Relaxed structures from a DFT study of interstitial H in a stack of amorphous Al2O3 between Mo(110) electrodes

They can include metastable forms and reference structures, such as a clean host or a free molecule. Learned potentials proposed many of the starting structures, and made any amorphous part.

A periodic cell (Al66HMo80O99), relaxed in r2SCAN:
246
Lattice="10.3305 0 0 -0.961 10.8722 0 0.2817 -0.5914 27.2371" pbc="T T T"
Mo 1.265 0.727 0.019
Mo 8.945 1.421 0.049
Mo 8.738 4.193 0.022
Mo 0.823 6.145 0.043
Mo 5.472 10.557 0.043
Mo 3.643 2.808 0.063
Mo 6.109 4.962 0.09
Mo 8.549 6.856 0.051
Mo 7.029 8.639 2.123
Mo 4.381 9.325 2.149
Mo 1.775 9.96 2.14
Mo 7.773 0.494 2.18
Mo 5.105 1.175 2.18
Mo 2.496 1.816 2.152
Mo -0.131 2.504 2.175
Mo 7.521 3.171 2.197
Mo 4.889 3.888 2.169
Mo 2.27 4.534 2.166
Mo -0.351 5.174 2.179
Mo 7.303 5.937 2.204
Mo 4.634 6.596 2.197
Mo 2.002 7.226 2.171
Mo -0.63 7.921 2.193
Mo -0.857 10.641 2.19
Mo 3.94 0.128 4.4
Mo 1.348 0.72 4.405
Mo 8.914 1.456 4.407
Mo 6.323 2.173 4.41
Mo 3.687 2.839 4.42
Mo 1.087 3.54 4.366
Mo 8.73 4.208 4.42
Mo 6.09 4.881 4.422
Mo 3.458 5.55 4.408
Mo 0.816 6.23 4.396
Mo 8.486 6.927 4.376
Mo 5.837 7.616 4.413
Mo 3.206 8.287 4.412
Mo 0.585 8.934 4.419
Mo 8.244 9.635 4.427
Mo 5.605 10.315 4.397
H 0.219 2.034 5.004
Mo 5.162 1.119 6.637
Mo 2.267 4.569 6.647
Mo -0.364 5.196 6.573
Mo 7.273 5.886 6.617
Mo 4.661 6.623 6.621
Mo -0.613 7.932 6.627
Mo 7.031 8.647 6.631
Mo 4.395 9.304 6.648
Mo -0.872 10.647 6.648
Mo 7.785 0.48 6.68
Mo 2.51 1.833 6.689
Mo -0.139 2.526 6.733
Mo 7.566 3.202 6.662
Mo 4.911 3.856 6.69
Mo 2.008 7.248 6.654
Mo 1.774 9.951 6.675
Mo 8.528 6.863 8.635
Mo 5.793 7.574 8.75
Mo 3.903 0.102 8.824
Mo 9.153 1.457 8.832
Mo 3.742 2.772 8.822
Mo 3.377 5.466 8.752
Mo 0.529 8.992 8.789
Mo 1.367 0.716 8.917
Mo 6.278 2.105 8.934
Mo 0.97 3.661 8.898
Mo 8.79 4.247 8.868
Mo 5.99 4.94 8.885
Mo 0.694 6.281 8.932
Mo 3.197 8.146 8.861
Mo 5.652 10.386 8.927
Mo 8.25 9.616 8.971
O 7.192 3.705 9.989
O 2.728 4.037 10.24
O 9.803 3.063 10.292
O 1.326 7.689 10.416
O 4.367 7.759 10.755
O 3.975 -0.22 11.026
O 1.175 1.016 11.034
Al 8.293 7.74 11.041
Al 7.797 0.531 11.081
Al 4.975 1.404 11.149
O 5.525 4.972 11.21
Al 4.437 9.519 11.181
Al 9.464 10.44 11.15
Al 6.93 3.984 11.748
Al 5.327 6.605 11.653
O 3.461 1.976 11.921
O 7.985 2.203 11.913
Al 2.604 3.468 11.902
Al 2.537 0.358 11.991
O 6.938 7.256 12.067
Al 0.798 8.023 12.092
Al 9.578 3.217 12.182
O 8.532 4.726 12.156
O 0.484 9.733 12.172
O 9.061 -0.117 12.314
O 9.512 7.324 12.389
O 0.965 3.671 12.55
O 5.887 1.037 12.736
O 4.036 9.436 12.953
O 6.287 3.512 13.383
O 3.261 4.168 13.409
Al 8.965 5.9 13.38
O 4.878 6.911 13.366
O 1.842 7.607 13.523
Al 7.401 2.091 13.633
O 2.99 0.233 13.754
Al 4.799 0.197 13.845
Al 6.586 7.392 13.825
Al 3.588 8.019 13.842
O 9.041 2.899 14.006
Al 7.909 10.354 14.01
Al 1.58 4.337 14.2
Al 4.768 3.721 14.277
O 0.123 5.59 14.275
O 6.984 8.952 14.286
O 7.611 6.126 14.532
O 7.749 0.708 14.719
O 10.431 -0.297 14.913
Al 1.154 6.821 15.05
Al 1.887 -0.12 15.083
O 4.585 2.193 15.141
O 1.024 3.129 15.298
O 5.169 5.093 15.354
O 2.376 5.598 15.369
O 4.385 10.439 15.358
O 3.796 7.87 15.594
Al 9.56 3.277 15.699
O 1.661 9.343 15.874
Al 3.916 6.135 16.032
Al 6.926 -0.098 16.136
Al 6.817 5.343 16.146
O 2.066 1.143 16.289
O 7.894 3.837 16.251
Al 9.869 -0.029 16.612
Al 3.741 1.629 16.566
Al 3.514 9.456 16.638
O 0.434 7.091 16.662
O 7.458 9.897 16.712
O 9.75 1.744 16.891
O 6.711 6.884 17.048
Al 1.373 2.712 17.094
O 0.198 4.158 17.25
O 6.786 1.244 17.303
Al 0.842 8.671 17.387
O 4.242 0.281 17.552
Al 6.975 2.966 17.642
Al 6.715 8.517 17.637
O 5.195 9.53 17.552
O -0.281 10.022 17.598
O 3.15 2.91 17.689
O 5.996 4.4 17.7
O 4.014 6.203 17.734
Al 0.388 5.74 17.905
O 2.603 8.673 18.087
Al 5.708 0.324 18.638
Al 9.519 1.934 18.683
O 8.269 3.158 18.916
Al 5.299 5.55 18.857
O 1.724 6.197 18.99
Al 3.243 7.197 18.993
O 0.85 2.344 19.072
O 9.37 0.279 19.199
O 9.513 5.955 19.162
O 0.352 8.436 19.19
O 5.548 2.162 19.259
Al 3.97 2.961 19.266
O 7.342 8.564 19.313
Al -0.561 9.951 19.447
Al 2.193 9.656 19.639
Al 8.375 4.768 19.687
O 4.938 7.178 19.745
O 3.967 4.62 19.846
O 3.748 10.303 19.943
O 1.877 -0.06 20.04
O 6.92 0.289 20.05
O 6.707 5.289 20.067
Al 0.8 7.038 20.306
Al 7.392 10.139 20.373
Al 1.572 1.619 20.514
Al 6.44 7.622 20.63
O 2.353 8.164 20.586
O 3.239 2.135 20.687
Al 6.504 1.879 20.889
O 9.031 9.836 21.154
O 9.107 4.586 21.343
Al 3.221 5.037 21.418
Al 4.732 10.087 21.393
O 8.105 2.035 21.498
O 6.277 9.18 21.467
O 5.637 3.307 21.627
O -0.357 7.465 21.622
O 1.908 6.141 21.673
Al 6.17 4.994 21.919
O 0.567 2.046 21.961
O 7.278 6.629 21.974
Al 9.341 2.989 22.113
O 4.603 5.866 22.141
O 5.402 0.863 22.158
Al 8.986 6.155 22.151
Al 4.192 2.435 22.253
Al 2.634 7.725 22.361
O 3.895 8.971 22.5
O 2.933 3.745 22.579
Al -0.463 9.072 22.582
O 1.372 -0.28 23.427
O 1.217 8.31 23.486
O 8.391 8.879 23.641
Al 0.673 1.321 23.656
O 9.261 3.497 23.797
O 6.16 4.737 23.768
O 8.928 6.152 23.894
O 4.376 2.183 24.024
Al 4.775 5.99 23.955
O 5.843 7.421 24.024
O 5.75 10.241 23.986
Al 5.489 0.721 24.073
O 9.288 0.951 24.053
O 3.316 7.145 24.071
Al 7.59 7.323 24.14
Al 4.608 8.789 24.197
Al 7.482 10.283 24.239
Al 2.371 3.94 24.276
O 1.162 5.299 24.446
O 6.718 1.974 24.708
O 1.473 2.485 24.712
Al 1.507 9.818 24.706
O 3.308 10.256 24.693
Al 5.475 3.429 24.857
O 3.899 4.67 24.906
Al 9.741 4.879 24.903
Al 1.661 7.023 24.874
Al 8.462 2.358 24.967
O 7.752 7.435 25.942
O 4.924 8.477 26.026
O 7.516 10.152 25.996
Mo 4.163 -0.368 27.084
Mo 1.287 2.807 27.053
Mo 3.759 4.995 27.111
Mo 0.872 8.386 27.137
Mo 6.57 1.706 27.162
Mo 6.098 7.044 27.198
Mo 3.475 7.599 27.234
Mo 8.604 8.947 27.218

A periodic cell (Al66HMo80O99), relaxed in r2SCAN:
246
Lattice="10.3305 0 0 -0.961 10.8722 0 0.2817 -0.5914 27.2371" pbc="T T T"
Mo 1.258 0.723 0.02
Mo 8.742 4.186 0.021
Mo 0.825 6.142 0.046
Mo 3.192 8.195 0.002
Mo 5.464 10.551 0.039
Mo 8.939 1.409 0.054
Mo 3.641 2.807 0.061
Mo 6.101 4.958 0.089
Mo 8.547 6.854 0.052
Mo 7.029 8.637 2.124
Mo 4.379 9.322 2.149
Mo 1.766 9.96 2.142
Mo 7.785 0.485 2.18
Mo 5.099 1.168 2.168
Mo 2.485 1.813 2.153
Mo -0.132 2.499 2.191
Mo 7.527 3.166 2.189
Mo 4.883 3.885 2.161
Mo 2.264 4.527 2.178
Mo -0.35 5.167 2.183
Mo 7.301 5.933 2.2
Mo 4.63 6.59 2.198
Mo 1.999 7.223 2.173
Mo -0.633 7.915 2.19
Mo -0.859 10.642 2.197
Mo 6.343 2.154 4.337
Mo 3.922 0.125 4.393
Mo 1.298 0.767 4.425
Mo 8.977 1.468 4.433
Mo 3.669 2.832 4.408
Mo 1.056 3.485 4.391
Mo 8.745 4.192 4.414
Mo 6.092 4.888 4.41
Mo 3.449 5.543 4.407
Mo 0.812 6.223 4.395
Mo 8.488 6.922 4.375
Mo 5.834 7.61 4.41
Mo 3.2 8.282 4.409
Mo 0.579 8.94 4.417
Mo 8.244 9.633 4.421
Mo 5.607 10.311 4.399
H 6.009 2.582 6.109
Mo 2.255 4.564 6.638
Mo -0.357 5.187 6.571
Mo 7.275 5.886 6.612
Mo 4.662 6.628 6.62
Mo -0.618 7.927 6.624
Mo 7.037 8.648 6.627
Mo 4.389 9.287 6.647
Mo -0.868 10.657 6.638
Mo 7.798 0.462 6.67
Mo 5.119 1.057 6.665
Mo 2.496 1.828 6.676
Mo -0.117 2.498 6.651
Mo 7.634 3.22 6.687
Mo 4.874 3.897 6.718
Mo 2.003 7.242 6.652
Mo 1.761 9.941 6.67
Mo 8.528 6.864 8.631
Mo 3.899 0.085 8.83
Mo 9.161 1.456 8.81
Mo 3.73 2.773 8.823
Mo 3.371 5.463 8.756
Mo 5.79 7.57 8.75
Mo 0.523 8.985 8.79
Mo 1.368 0.718 8.912
Mo 0.978 3.626 8.876
Mo 8.801 4.235 8.864
Mo 5.987 4.94 8.891
Mo 0.692 6.28 8.931
Mo 3.195 8.143 8.857
Mo 5.658 10.379 8.925
Mo 6.269 2.089 8.954
Mo 8.253 9.613 8.965
O 7.196 3.705 9.983
O 2.712 4.044 10.238
O 9.811 3.052 10.285
O 1.334 7.687 10.416
O 4.375 7.746 10.746
O 3.984 -0.215 11.038
O 1.178 1.014 11.03
Al 8.304 7.728 11.037
Al 7.814 0.542 11.064
Al 9.471 10.437 11.146
Al 4.98 1.409 11.16
O 5.527 4.964 11.208
Al 4.438 9.51 11.164
Al 5.338 6.598 11.649
Al 6.936 3.976 11.745
O 3.459 1.983 11.917
O 7.984 2.205 11.913
Al 2.604 3.474 11.902
Al 2.54 0.362 11.991
O 6.949 7.247 12.064
Al 0.805 8.023 12.092
Al 9.582 3.213 12.179
O 8.539 4.724 12.151
O 0.491 9.733 12.173
O 9.069 -0.113 12.306
O 9.521 7.321 12.386
O 0.966 3.671 12.552
O 5.884 1.04 12.75
O 4.05 9.414 12.941
O 6.29 3.517 13.383
O 3.264 4.174 13.409
Al 8.972 5.895 13.377
O 4.89 6.901 13.361
O 1.85 7.602 13.521
Al 7.397 2.09 13.633
O 3.003 0.23 13.752
Al 4.809 0.156 13.828
Al 6.596 7.389 13.82
Al 3.597 8.002 13.837
O 9.041 2.898 14.005
Al 7.916 10.356 14.002
Al 1.584 4.337 14.203
Al 4.774 3.734 14.282
O 0.129 5.59 14.275
O 6.995 8.95 14.275
O 7.621 6.126 14.531
O 7.756 0.706 14.718
O 10.438 -0.295 14.909
Al 1.895 -0.118 15.081
Al 1.159 6.822 15.05
O 4.592 2.231 15.172
O 1.024 3.129 15.3
O 5.179 5.107 15.356
O 2.381 5.598 15.374
O 4.391 10.44 15.356
O 3.803 7.87 15.59
Al 9.561 3.276 15.697
O 1.666 9.342 15.872
Al 3.921 6.138 16.037
Al 6.931 -0.095 16.137
Al 6.825 5.348 16.147
O 2.071 1.144 16.287
O 7.897 3.838 16.251
Al 9.874 -0.029 16.608
Al 3.744 1.637 16.572
Al 3.519 9.458 16.637
O 0.437 7.091 16.662
O 7.463 9.896 16.709
O 9.756 1.745 16.893
O 6.727 6.887 17.048
Al 1.371 2.709 17.097
O 6.796 1.245 17.306
O 0.2 4.159 17.252
Al 0.846 8.673 17.386
O 4.248 0.283 17.549
Al 6.978 2.969 17.642
Al 6.722 8.52 17.639
O 5.2 9.531 17.551
O -0.277 10.024 17.596
O 3.144 2.91 17.7
O 6.002 4.405 17.704
O 4.025 6.211 17.738
Al 0.402 5.739 17.904
O 2.606 8.676 18.086
Al 5.711 0.323 18.638
Al 9.517 1.932 18.685
O 8.272 3.164 18.917
Al 5.304 5.553 18.862
O 1.735 6.199 18.985
Al 3.248 7.202 18.997
O 0.847 2.343 19.078
O 9.37 0.276 19.198
O 9.542 5.954 19.182
O 0.353 8.436 19.188
O 5.55 2.16 19.26
Al 3.972 2.96 19.269
O 7.347 8.561 19.315
Al -0.56 9.951 19.445
Al 2.192 9.654 19.641
Al 8.385 4.772 19.691
O 3.974 4.619 19.848
O 4.94 7.18 19.752
O 3.748 10.3 19.941
O 1.878 -0.06 20.04
O 6.922 0.284 20.051
O 6.718 5.306 20.071
Al 0.79 7.028 20.297
Al 7.394 10.136 20.376
Al 1.574 1.618 20.516
Al 6.447 7.616 20.634
O 2.351 8.16 20.585
O 3.241 2.134 20.689
Al 6.507 1.874 20.889
O 9.034 9.835 21.154
O 9.106 4.583 21.349
Al 3.223 5.037 21.419
Al 4.733 10.081 21.391
O 8.11 2.028 21.495
O 6.279 9.176 21.469
O 5.644 3.306 21.627
O -0.358 7.463 21.622
O 1.905 6.136 21.67
Al 6.174 4.993 21.927
O 0.569 2.043 21.965
O 7.283 6.628 21.992
Al 9.342 2.984 22.115
O 4.605 5.862 22.144
O 5.404 0.859 22.157
Al 8.994 6.151 22.159
Al 4.196 2.435 22.252
Al 2.63 7.722 22.358
O 3.894 8.966 22.498
O 2.936 3.744 22.579
Al -0.463 9.069 22.582
O 1.372 -0.283 23.428
O 1.214 8.307 23.487
O 8.391 8.875 23.642
Al 0.675 1.317 23.659
O 9.259 3.492 23.799
O 6.158 4.732 23.774
O 8.932 6.149 23.901
O 4.376 2.179 24.022
Al 4.771 5.985 23.959
O 5.838 7.417 24.026
O 5.748 10.236 23.985
Al 5.488 0.715 24.071
O 9.288 0.946 24.054
O 3.312 7.139 24.071
Al 7.586 7.316 24.133
Al 4.604 8.784 24.196
Al 7.48 10.278 24.238
Al 2.37 3.936 24.274
O 1.161 5.294 24.446
O 6.719 1.966 24.706
O 1.474 2.482 24.715
Al 1.505 9.814 24.706
O 3.306 10.251 24.691
Al 5.473 3.422 24.86
O 3.896 4.664 24.91
Al 9.741 4.872 24.907
Al 1.659 7.018 24.874
Al 8.461 2.353 24.968
O 7.747 7.431 25.939
O 4.92 8.471 26.024
O 7.511 10.15 25.996
Mo 4.154 -0.368 27.081
Mo 1.283 2.802 27.055
Mo 3.756 4.988 27.115
Mo 0.869 8.381 27.138
Mo 6.566 1.7 27.154
Mo 6.092 7.037 27.195
Mo 8.598 8.94 27.216

A periodic cell (Al66HMo80O99), relaxed in r2SCAN:
246
Lattice="10.3305 0 0 -0.961 10.8722 0 0.2817 -0.5914 27.2371" pbc="T T T"
Mo 1.259 0.725 0.02
Mo 8.744 4.188 0.021
Mo 0.824 6.144 0.043
Mo 3.194 8.197 0.002
Mo 5.465 10.554 0.042
Mo 8.941 1.409 0.055
Mo 3.642 2.808 0.063
Mo 6.103 4.959 0.09
Mo 8.549 6.853 0.053
Mo 2.479 1.813 2.144
Mo 7.029 8.636 2.125
Mo 4.383 9.323 2.149
Mo 1.768 9.962 2.143
Mo 7.788 0.486 2.183
Mo 5.104 1.171 2.176
Mo -0.132 2.501 2.19
Mo 7.53 3.168 2.191
Mo 4.886 3.886 2.159
Mo 2.259 4.531 2.17
Mo -0.351 5.169 2.184
Mo 7.302 5.935 2.201
Mo 4.629 6.592 2.196
Mo 2.001 7.225 2.175
Mo -0.629 7.916 2.193
Mo -0.856 10.64 2.196
Mo 3.922 0.116 4.388
Mo 1.299 0.767 4.426
Mo 8.984 1.466 4.432
Mo 6.382 2.154 4.364
Mo 3.631 2.848 4.368
Mo 1.048 3.486 4.39
Mo 8.743 4.196 4.418
Mo 6.092 4.887 4.411
Mo 3.451 5.548 4.412
Mo 0.814 6.224 4.397
Mo 8.487 6.92 4.377
Mo 5.835 7.611 4.412
Mo 3.204 8.284 4.411
Mo 0.579 8.941 4.421
Mo 8.247 9.632 4.426
Mo 5.613 10.312 4.402
H 5.01 2.509 5.546
Mo -0.13 2.499 6.648
Mo 2.259 4.563 6.641
Mo -0.365 5.182 6.572
Mo 7.279 5.885 6.614
Mo 4.665 6.628 6.624
Mo -0.614 7.927 6.629
Mo 7.039 8.647 6.632
Mo 4.39 9.29 6.65
Mo -0.863 10.659 6.64
Mo 7.795 0.467 6.67
Mo 5.161 1.066 6.689
Mo 2.49 1.828 6.688
Mo 7.588 3.193 6.669
Mo 4.911 3.905 6.746
Mo 2.003 7.242 6.654
Mo 1.765 9.944 6.673
Mo 8.532 6.858 8.635
Mo 3.899 0.089 8.83
Mo 9.16 1.458 8.809
Mo 3.732 2.774 8.83
Mo 3.366 5.469 8.757
Mo 5.793 7.575 8.753
Mo 0.526 8.985 8.79
Mo 1.364 0.722 8.914
Mo 6.284 2.095 8.941
Mo 0.974 3.629 8.875
Mo 8.794 4.231 8.856
Mo 5.991 4.95 8.905
Mo 0.693 6.28 8.937
Mo 3.202 8.146 8.859
Mo 5.66 10.386 8.933
Mo 8.255 9.612 8.969
O 7.195 3.708 9.989
O 2.705 4.047 10.237
O 9.808 3.053 10.283
O 1.323 7.68 10.42
O 4.365 7.758 10.758
O 3.981 -0.219 11.032
O 1.179 1.012 11.03
Al 8.296 7.733 11.041
Al 7.82 0.536 11.067
Al 9.473 10.435 11.147
Al 4.98 1.403 11.153
O 5.522 4.966 11.215
Al 4.441 9.517 11.183
Al 6.934 3.982 11.75
Al 5.327 6.602 11.652
O 3.46 1.981 11.91
O 7.985 2.202 11.91
Al 2.602 3.471 11.899
Al 2.54 0.36 11.991
O 6.941 7.247 12.065
Al 0.801 8.02 12.096
Al 9.58 3.213 12.178
O 8.538 4.723 12.154
O 0.491 9.731 12.173
O 9.072 -0.114 12.309
O 9.514 7.323 12.391
O 0.965 3.669 12.549
O 5.883 1.043 12.743
O 4.042 9.434 12.955
O 6.292 3.514 13.384
O 3.263 4.167 13.408
Al 8.969 5.895 13.38
O 4.883 6.91 13.366
O 1.847 7.604 13.525
Al 7.399 2.087 13.63
O 2.994 0.238 13.753
Al 4.801 0.192 13.846
Al 6.592 7.389 13.823
Al 3.593 8.016 13.844
O 9.042 2.895 14.003
Al 7.916 10.354 14.004
Al 1.583 4.334 14.2
Al 4.771 3.722 14.277
O 0.127 5.587 14.275
O 6.996 8.949 14.277
O 7.615 6.123 14.53
O 7.753 0.704 14.716
O 10.436 -0.297 14.912
Al 1.891 -0.118 15.083
O 4.588 2.198 15.147
Al 1.159 6.816 15.05
O 1.025 3.126 15.297
O 5.173 5.093 15.354
O 2.381 5.593 15.37
O 4.389 10.439 15.36
O 3.799 7.868 15.595
Al 9.562 3.272 15.696
O 1.667 9.345 15.875
Al 3.921 6.133 16.034
Al 6.93 -0.098 16.136
Al 6.821 5.343 16.145
O 7.898 3.836 16.25
O 2.07 1.143 16.29
Al 9.873 -0.031 16.61
Al 3.745 1.629 16.569
Al 3.518 9.456 16.639
O 0.439 7.089 16.661
O 7.461 9.895 16.709
O 9.753 1.742 16.891
O 6.716 6.886 17.041
Al 1.375 2.711 17.094
O 0.204 4.157 17.25
O 6.79 1.244 17.302
Al 0.846 8.67 17.386
O 4.245 0.28 17.553
Al 6.98 2.966 17.64
Al 6.719 8.517 17.636
O 5.199 9.53 17.553
O -0.278 10.02 17.597
O 3.152 2.91 17.692
O 6.002 4.401 17.7
O 4.018 6.2 17.736
Al 0.391 5.738 17.906
O 2.606 8.672 18.088
Al 5.713 0.322 18.638
Al 9.521 1.932 18.683
O 8.273 3.156 18.916
Al 5.3 5.545 18.86
O 1.727 6.196 18.992
Al 3.247 7.195 18.993
O 0.852 2.342 19.075
O 9.373 0.276 19.198
O 9.514 5.952 19.161
O 0.353 8.433 19.189
O 5.55 2.159 19.26
Al 3.971 2.956 19.268
O 7.344 8.562 19.312
Al -0.559 9.949 19.446
Al 2.196 9.655 19.639
Al 8.378 4.765 19.687
O 4.941 7.174 19.748
O 3.969 4.615 19.848
O 3.752 10.3 19.943
O 1.879 -0.063 20.039
O 6.924 0.287 20.05
O 6.709 5.282 20.069
Al 0.803 7.038 20.307
Al 7.395 10.137 20.373
Al 1.574 1.616 20.515
Al 6.443 7.621 20.631
O 2.353 8.164 20.588
O 3.24 2.131 20.688
Al 6.507 1.876 20.889
O 9.034 9.834 21.154
O 9.111 4.584 21.343
Al 3.223 5.035 21.419
Al 4.735 10.084 21.393
O 8.108 2.033 21.498
O 6.28 9.179 21.467
O 5.639 3.303 21.628
O -0.355 7.463 21.623
O 1.911 6.139 21.674
Al 6.172 4.99 21.92
O 0.569 2.043 21.963
O 7.28 6.626 21.973
Al 9.344 2.987 22.113
O 4.606 5.862 22.142
O 5.405 0.859 22.158
Al 8.989 6.153 22.151
Al 4.194 2.432 22.253
Al 2.636 7.723 22.362
O 3.899 8.967 22.5
O 2.934 3.742 22.579
Al -0.461 9.07 22.582
O 1.374 -0.282 23.428
O 1.219 8.308 23.488
O 8.394 8.876 23.643
Al 0.676 1.318 23.658
O 9.263 3.494 23.797
O 6.162 4.732 23.769
O 8.929 6.149 23.894
O 4.378 2.178 24.023
Al 4.777 5.985 23.956
O 5.846 7.417 24.023
O 5.752 10.236 23.986
Al 5.491 0.716 24.072
O 9.29 0.948 24.055
O 3.319 7.141 24.072
Al 7.593 7.32 24.141
Al 4.61 8.784 24.197
Al 7.483 10.28 24.241
Al 2.372 3.938 24.275
O 1.163 5.297 24.446
O 6.721 1.967 24.707
O 1.476 2.484 24.713
Al 1.508 9.815 24.706
O 3.31 10.251 24.693
Al 5.476 3.423 24.856
O 3.9 4.666 24.907
Al 9.742 4.876 24.904
Al 1.665 7.021 24.875
Al 8.464 2.355 24.967
O 7.751 7.431 25.943
O 4.928 8.469 26.025
O 7.513 10.149 25.998
Mo 1.282 2.804 27.047
Mo 4.157 -0.368 27.081
Mo 3.756 4.991 27.114
Mo 0.872 8.381 27.138
Mo 6.568 1.701 27.155
Mo 6.095 7.038 27.197
Mo 8.601 8.94 27.219
